Relaxed structures from a DFT study of interstitial H near the interface of Hf0.5Zr0.5O2/SiO2 on Si(001)

They can include metastable forms and reference structures, such as a clean host or a free molecule. Learned potentials proposed many of the starting structures, and made any amorphous part.

A periodic cell (H9Hf34O260Si244Zr32, charge +1), relaxed in HSE06:
579
Lattice="10.8885 10.8885 0 -10.8885 10.8885 0 1.0861 -0.355 38.0228" pbc="T T T"
O -2.566 8.112 0.224
O -8.033 13.611 0.166
O 2.854 13.612 0.165
O -2.566 19 0.225
Si -1.423 9.264 0.268
Si -6.857 14.735 0.292
Si 4.031 14.736 0.291
Si -1.423 20.152 0.269
Si 1.596 1.723 0.42
Si 2.01 7.051 0.377
Si -6.78 9.389 0.433
Si 4.11 9.389 0.434
Si 1.595 12.612 0.419
Si 2.009 17.94 0.378
Si -3.681 6.968 0.502
Si -3.681 17.857 0.503
Si -1.709 3.571 0.622
Si -3.381 12.682 0.581
Si 7.507 12.683 0.58
Si -1.709 14.46 0.623
Si 0.247 8.145 1.549
Si 0.246 19.033 1.55
Si -8.059 10.941 1.627
Si 2.83 10.942 1.626
Si 3.027 5.458 1.722
Si -2.405 10.902 1.718
Si 8.482 10.902 1.718
Si -5.216 13.667 1.665
Si 5.672 13.668 1.663
Si 3.027 16.346 1.721
Si -2.576 5.382 1.808
Si -5.251 8.189 1.75
Si 5.637 8.189 1.751
Si -2.576 16.27 1.809
Si 0.102 2.758 1.857
Si 0.103 13.646 1.857
Si -1.099 6.792 2.998
Si -9.36 9.531 3
Si 1.528 9.532 3
Si -3.854 9.569 3.049
Si 7.034 9.569 3.05
Si -6.617 12.265 2.982
Si 4.271 12.266 2.981
Si -1.099 17.681 2.998
Si 1.559 4.156 3.069
Si -6.547 6.798 3.127
Si 4.341 6.799 3.128
Si 1.56 15.044 3.068
Si -1.106 1.29 3.193
Si -3.966 4.106 3.16
Si -1.105 12.178 3.193
Si -3.965 14.994 3.162
Si -2.543 2.706 4.434
Si 0.212 5.486 4.441
Si -7.978 8.188 4.385
Si -2.483 8.162 4.37
Si 2.911 8.19 4.385
Si -5.259 10.913 4.384
Si 5.629 10.915 4.384
Si -7.962 13.626 4.378
Si -2.54 13.594 4.437
Si 2.928 13.627 4.378
Si 0.214 16.375 4.44
Si -2.482 19.052 4.37
Si -5.247 5.466 4.536
Si -10.633 10.833 4.495
Si 0.256 10.834 4.495
Si -5.247 16.354 4.537
Si -1.162 4.091 5.768
Si 4.248 4.081 5.801
Si -3.833 6.834 5.801
Si 1.566 6.845 5.778
Si 7.056 6.836 5.801
Si -6.605 9.541 5.759
Si -1.153 9.495 5.793
Si 4.283 9.544 5.758
Si -3.908 12.25 5.778
Si -9.286 12.259 5.785
Si 1.606 12.259 5.784
Si 6.98 12.25 5.778
Si -1.157 14.978 5.77
Si 4.251 14.969 5.802
Si 1.567 17.731 5.779
Si -1.153 20.383 5.795
Si 0.202 2.724 7.123
Si 2.906 5.472 7.132
Si -5.23 8.188 7.134
Si 5.66 8.193 7.132
Si -2.528 10.882 7.11
Si 8.362 10.885 7.11
Si -5.256 13.615 7.135
Si 0.214 13.616 7.127
Si 5.638 13.619 7.137
Si 2.91 16.36 7.134
Si -2.499 5.448 7.162
Si 0.204 8.157 7.164
Si -7.942 10.903 7.156
Si 2.951 10.908 7.158
Si -2.497 16.337 7.159
Si 0.206 19.045 7.164
Si -1.177 1.36 8.474
Si -3.89 4.082 8.496
Si 1.542 4.118 8.475
Si -6.595 6.808 8.49
Si -1.149 6.808 8.534
Si 4.29 6.815 8.482
Si -9.32 9.528 8.497
Si -3.864 9.544 8.497
Si 1.569 9.53 8.495
Si 7.025 9.548 8.497
Si -1.171 12.247 8.466
Si -6.581 12.267 8.517
Si 4.316 12.268 8.519
Si -3.894 14.972 8.488
Si 1.562 15.001 8.486
Si -1.147 17.694 8.534
Si 2.923 2.778 9.814
Si 5.643 5.448 9.849
Si 0.167 10.871 9.826
Si 11.05 10.864 9.827
Si -2.544 13.594 9.838
Si 2.96 13.677 9.834
Si -5.239 5.448 9.86
Si 0.2 5.441 9.883
Si -7.939 8.18 9.855
Si -2.528 8.176 9.878
Si 2.95 8.184 9.856
Si 8.367 8.18 9.874
Si -5.206 10.904 9.861
Si 5.698 10.917 9.866
Si 8.346 13.596 9.855
Si 0.215 16.333 9.881
Si 1.549 1.377 11.072
Si 1.574 12.263 11.064
Si -1.208 4.085 11.199
Si 4.269 4.123 11.228
Si -3.902 6.815 11.224
Si 1.574 6.828 11.209
Si 6.978 6.823 11.211
Si -6.538 9.53 11.2
Si 4.359 9.538 11.188
Si -1.198 14.96 11.178
Si 1.586 17.709 11.219
Si -1.185 9.54 11.261
Si 9.702 9.535 11.269
Si -3.867 12.247 11.265
Si 7.026 12.249 11.29
Si 4.322 14.995 11.272
Si 0.166 2.653 12.436
Si -7.937 10.965 12.396
Si 2.98 10.978 12.401
Si 0.201 13.559 12.42
Si -2.517 16.369 12.547
Si -2.554 5.462 12.579
Si 2.944 5.522 12.602
Si -5.21 8.18 12.636
Si 0.212 8.174 12.581
Si 5.683 8.193 12.633
Si -5.294 13.587 12.585
Si 2.978 16.417 12.603
Si 0.22 19.058 12.582
Si -2.594 10.833 12.69
Si 8.332 10.853 12.7
Si 5.682 13.625 12.664
Si 1.521 4.046 13.708
Si 1.691 9.59 13.73
Si 1.556 14.936 13.707
Si -9.229 9.604 13.754
Si -4.099 15.171 13.834
Si -1.161 6.816 13.933
Si -1.032 12.129 13.856
Si -6.637 12.194 13.928
Si 4.286 12.207 13.932
Si 9.782 12.213 13.936
Si 4.214 6.965 14.032
Si 7.013 15.014 14.039
Si -1.156 17.704 13.951
Si -6.633 6.927 14.061
Si -3.891 9.47 14.166
Si 7.008 9.483 14.155
H -3.279 14.222 14.792
Si 2.611 2.527 15.07
Si 0.043 5.183 15.072
Si 2.634 13.41 15.079
Si 0.082 16.077 15.066
Si 0.556 0.188 15.173
Si -2.165 2.967 15.204
Si -7.614 8.782 15.227
Si 3.284 8.804 15.235
Si -5.795 10.407 15.232
Si 5.109 10.414 15.24
Si 0.612 11.041 15.161
Si -5.034 5.77 15.331
Si 5.783 5.848 15.331
Si -1.86 13.627 15.366
Si -2.639 7.841 15.481
Si 8.238 7.85 15.48
O 1.555 1.404 15.598
O 1.549 12.3 15.593
O -1.047 4.086 15.667
O -1.007 14.949 15.682
O -3.824 6.769 15.774
O 7.06 6.756 15.759
H 0.835 5.805 16.154
H 0.85 16.694 16.166
O 3.053 3.325 16.41
O 3.041 14.22 16.421
O 8.184 13.089 16.538
O 0.34 10.251 16.566
H 5.391 10.84 16.639
H -5.515 10.852 16.627
O 0.327 21.152 16.577
O 5.099 5.428 16.734
O 2.511 8.672 16.7
O -2.537 12.963 16.657
O 5.12 16.303 16.738
O 2.499 19.559 16.695
O -1.962 8.097 16.959
O -1.981 18.983 16.961
Si 1.305 9.374 17.558
Si 1.299 20.27 17.553
O -4.334 14.469 17.745
O 6.511 14.48 17.907
Si 2.608 3.376 17.966
O -0.826 5.931 18.003
Si 7.882 13.63 18.036
Si 2.6 14.282 17.978
O -0.829 16.832 18.003
O 1.104 4.011 18.102
Si -2.986 13.637 18.083
O 1.086 14.903 18.105
Si -5.53 15.513 18.11
Si 5.332 15.555 18.148
Si -1.085 7.517 18.212
O 0.351 8.261 18.228
Si -1.093 18.419 18.213
O 0.342 19.157 18.223
O -1.632 3.492 18.503
O -1.638 14.418 18.543
O 3.889 4.153 18.624
O -8.229 12.783 18.575
O 2.659 12.8 18.584
O 3.848 15.093 18.641
Si -0.36 4.516 18.664
O -8.909 10.268 18.718
O 1.978 10.279 18.712
Si -0.353 15.436 18.692
O 7.459 12.436 19.009
O -3.49 12.513 19.09
O 6 5.507 19.297
O -4.952 5.596 19.323
O -1.86 7.763 19.638
Si -8.818 11.655 19.556
Si 2.072 11.664 19.556
O -1.864 18.66 19.641
O 0.567 1.264 19.926
O 0.569 12.16 19.929
O -4.244 10.138 20.016
O 6.65 10.116 20.006
O -0.154 4.762 20.235
Si -3.368 11.481 20.323
Si 7.527 11.467 20.291
O -0.137 15.686 20.256
O -1.768 11.191 20.436
O 9.121 11.167 20.466
Si -4.508 5.237 20.843
Si -4.496 16.099 20.844
O -7.945 11.504 20.897
O 2.944 11.504 20.895
Si -0.505 1.044 21.09
O -3.06 4.592 21.111
Si -0.507 11.939 21.089
O -3.052 15.458 21.134
Si -1.676 8.02 21.237
Si -1.679 18.911 21.241
Hf -4.889 8.843 21.348
Hf 5.999 8.835 21.34
O -4.52 6.711 21.531
O 6.369 6.698 21.501
O -5.6 15.08 21.482
O 5.29 15.09 21.483
O -0.495 8.974 21.588
O -0.499 19.86 21.603
O 3.267 5.788 21.717
O -3.786 12.115 21.73
O 7.078 12.124 21.684
O 3.264 16.68 21.723
O -0.854 2.435 21.916
Zr -1.161 4.495 21.851
O -6.733 8.267 21.934
O 4.153 8.264 21.926
O -0.853 13.328 21.917
Zr -1.153 15.386 21.869
O -3.016 8.61 22.045
O -1.551 6.622 22.1
O 7.866 8.603 22.05
O -1.556 17.509 22.097
O 2.869 3.175 22.215
Si 3.901 4.398 22.249
O 1.563 7.716 22.196
O 2.87 14.066 22.215
Si 3.901 15.289 22.25
O 1.565 18.609 22.201
O 0.132 0.3 22.381
Si 3.029 7.215 22.422
O 0.116 11.186 22.381
Si 3.03 18.106 22.428
O -5.465 10.292 22.641
O 5.421 10.292 22.626
Hf -7.738 11.959 22.817
Hf 3.15 11.961 22.814
O 0.402 4.813 23.189
Zr 0.696 9.249 23.156
O 0.407 15.707 23.198
Zr 0.698 20.141 23.163
O -8.298 9.997 23.32
O 2.587 9.997 23.311
Zr -3.296 6.67 23.373
Zr -3.296 17.56 23.37
Hf -4.3 11.763 23.614
Hf 6.589 11.769 23.581
O -5.993 12.845 23.63
O 4.896 12.846 23.619
O 1.593 1.845 23.76
O 1.59 12.734 23.755
O 3.849 4.628 23.901
O -4.413 5.051 23.872
O 3.85 15.515 23.904
O -4.412 15.942 23.87
Hf -0.449 1.574 23.989
O -2.027 4.903 23.973
Hf -0.449 12.461 23.994
O 8.415 12.897 24.044
O -2.023 15.791 23.974
O 3.352 7.235 24.092
O -5.004 7.641 24.101
O 5.883 7.641 24.087
O -2.471 12.899 24.063
O 3.353 18.124 24.098
Hf 1.853 3.852 24.226
Zr -6.448 9.227 24.187
Zr 4.44 9.23 24.176
Hf 1.856 14.74 24.232
O 0.587 7.854 24.715
O 0.587 18.742 24.722
Zr -0.456 6.048 24.788
O -2.158 7.472 24.839
O -0.253 10.659 24.8
O 10.635 10.661 24.799
Zr -0.455 16.937 24.796
O -2.161 18.357 24.838
O 6.242 10.185 24.946
Hf 5.045 5.954 25.041
O -4.648 10.18 24.966
Hf 5.047 16.841 25.045
O -7.174 11.237 25.13
O 3.712 11.237 25.119
Zr -3.376 14.537 25.078
Zr 7.513 14.534 25.075
O 0.119 3.09 25.31
O 0.122 13.978 25.313
O 1.393 5.504 25.501
O 1.393 16.391 25.51
O -4.31 12.601 25.592
O 6.581 12.6 25.576
Zr -6.347 13.111 25.788
Zr 4.546 13.107 25.78
O 2.709 3.033 25.951
O 2.712 13.917 25.951
O -5.299 14.939 25.978
O 5.591 14.935 25.98
Hf 2.153 7.34 26.07
O -7.183 8.792 26.091
O 3.705 8.793 26.081
Hf 2.155 18.228 26.076
O -4.178 6.288 26.38
O 6.707 6.293 26.378
O 3.765 6.067 26.569
O -2.262 9.772 26.596
O 8.628 9.77 26.589
O 3.767 16.954 26.572
O -1.094 6.016 26.663
O -1.097 16.905 26.667
Hf -2.58 7.597 26.849
Hf 8.307 7.599 26.849
Hf -0.352 10.461 26.848
Hf 10.538 10.461 26.846
Zr -4.06 10.648 26.84
Zr 6.833 10.653 26.82
O 1.468 0.798 26.927
O 1.272 9.138 26.936
O 1.468 11.685 26.926
O 1.273 20.028 26.939
O -2.897 3.766 26.972
Zr -7.863 10.49 26.981
Zr 3.026 10.489 26.974
O -2.898 14.659 26.975
O -0.945 1.488 27.122
O -0.944 12.377 27.127
Hf 0.931 2.736 27.217
Hf 0.932 13.623 27.221
O -6.177 11.796 27.408
O 4.714 11.792 27.399
O -4.354 8.808 27.636
O 6.531 8.817 27.63
Zr -4.386 4.939 27.953
Zr -4.388 15.833 27.953
O 1.9 6.891 28.11
O -0.922 7.932 28.11
O 1.905 17.783 28.115
O -0.924 18.82 28.112
O -3.61 12.047 28.249
O 7.277 12.046 28.239
O -0.496 3.937 28.268
O -0.495 14.828 28.27
O 2.251 3.777 28.393
O 2.251 14.666 28.394
Hf -2.01 13.415 28.463
Hf 8.878 13.411 28.461
O -5.971 14.56 28.503
O 4.918 14.558 28.505
Zr 3.355 5.488 28.561
O -2.86 6.187 28.607
Zr 3.358 16.375 28.563
O -2.864 17.08 28.608
Hf -0.928 5.878 28.827
Hf -0.931 16.767 28.83
O -5.678 6.41 28.918
O 5.207 6.415 28.915
O -0.27 10.344 28.936
O 10.617 10.345 28.935
O -8.12 9.722 28.959
O 2.774 9.718 28.952
Zr 0.824 8.527 29.056
Zr 0.822 19.417 29.058
Zr -5.278 12.793 29.271
Zr 5.61 12.787 29.269
O 0.916 1.879 29.439
O 0.916 12.768 29.439
Hf -5.106 8.337 29.47
Hf 5.781 8.344 29.465
O -3.591 14.37 29.483
O 7.299 14.366 29.481
O -5.478 10.468 29.698
O 5.409 10.473 29.702
O -7.144 12.402 29.969
O 3.742 12.401 29.964
O 0.185 6.946 30.198
O 0.184 17.833 30.198
Hf 2.358 2.97 30.283
O -1.632 12.775 30.346
O 9.255 12.772 30.345
Hf 2.359 13.859 30.284
O 2.907 5.101 30.447
O 2.907 15.989 30.448
O -3.502 8.217 30.467
O 7.383 8.221 30.464
Hf -7.267 10.372 30.593
Hf 3.616 10.372 30.592
Zr -0.002 11.387 30.661
Zr 10.886 11.386 30.661
O -1.336 4.67 30.829
O -1.337 15.56 30.829
O -6.46 8.487 30.98
O 4.427 8.489 30.977
O 0.899 9.371 30.969
O 0.892 20.258 30.971
O -5.04 13.407 31.332
O 5.848 13.405 31.33
Zr -2.966 14.148 31.49
Zr 7.922 14.148 31.488
O 1.972 0.863 31.68
O 1.062 3.698 31.732
O 1.973 11.753 31.679
O 1.061 14.587 31.732
Si -0.301 4.51 32.046
Si -3.164 8.427 32.029
Si 7.722 8.428 32.026
Si -0.301 15.399 32.046
O 3.507 3.386 32.148
O 3.506 14.273 32.148
O -3.801 4.955 32.177
Hf 0.283 7.873 32.226
O -3.801 15.844 32.178
Hf 0.28 18.761 32.227
O 2.411 7.223 32.341
O -1.704 7.871 32.287
O 2.409 18.111 32.343
O -1.707 18.759 32.285
O -3.41 9.975 32.398
O 7.478 9.976 32.397
O -1 11.018 32.373
O 9.888 11.019 32.374
Zr 2.522 5.194 32.551
Si -6.056 13.498 32.603
Si 4.833 13.498 32.602
Zr 2.521 16.082 32.552
O 0.352 5.825 32.702
O -3.073 12.615 32.721
O 7.815 12.616 32.721
O 0.351 16.713 32.703
O -7.661 9.853 32.773
O 3.227 9.853 32.772
O -4.363 7.617 32.86
O 6.523 7.618 32.857
O 4.753 5.976 33.048
Hf -6.817 7.968 33.04
Hf 4.073 7.969 33.038
Si -2.472 11.155 33.016
Si 8.416 11.156 33.016
O -6.62 12.018 32.982
O 4.269 12.018 32.983
O 4.754 16.864 33.049
Si -8.129 11.374 33.072
Si 2.76 11.375 33.072
O -1.097 3.606 33.168
Si -4.49 5.968 33.194
Si 6.397 5.969 33.193
O -1.098 14.494 33.168
O -5.458 14.213 33.94
O 5.431 14.214 33.939
O 0.309 8.722 34.021
O 0.307 19.61 34.022
O 1.936 0.791 34.391
O 1.935 11.68 34.391
O 2.449 5.24 34.507
O 2.449 16.128 34.507
O -3.683 5.856 34.605
O -2.627 10.972 34.637
O 8.261 10.972 34.637
O -3.685 16.747 34.605
Si -0.886 3.446 34.823
Si -0.887 14.335 34.823
O 3.43 7.651 34.901
O 3.429 18.539 34.903
O 0.635 2.888 35.178
O 0.634 13.777 35.177
O -1.611 7.467 35.346
O -2.078 13.401 35.348
O 8.811 13.402 35.347
O -1.613 18.356 35.347
O 3.493 2.539 35.43
O -1.243 4.914 35.386
O 3.492 13.428 35.429
O -1.245 15.802 35.385
Si 1.966 1.951 35.531
Si 2.462 6.493 35.528
Si -0.122 8.15 35.454
Si 1.966 12.841 35.531
Si -5.773 13.691 35.465
Si 5.116 13.692 35.464
Si 2.461 17.381 35.529
Si -0.123 19.038 35.455
Si -2.387 6.066 35.57
Si 7.821 12.148 35.65
O -4.677 12.477 35.61
O 6.212 12.478 35.61
Si -2.389 16.955 35.571
Si -3.067 12.147 35.65
O 0.957 7.009 35.83
O 0.955 17.897 35.829
O -0.08 9.229 36.699
O -5.451 14.69 36.716
O 5.436 14.692 36.714
O -0.08 20.117 36.7
O 1.882 1.256 36.994
O 2.89 5.919 36.989
O 1.881 12.145 36.993
O 2.888 16.807 36.99
O -3.011 6.004 37.069
O -3.012 16.893 37.07
H -5.048 9.608 37.247
H 5.845 9.606 37.248
O -2.732 11.695 37.155
O 8.157 11.695 37.154
H -0.144 3.642 37.316
H -0.145 14.531 37.316
O -6.781 7.906 37.99
O 4.109 7.906 37.99
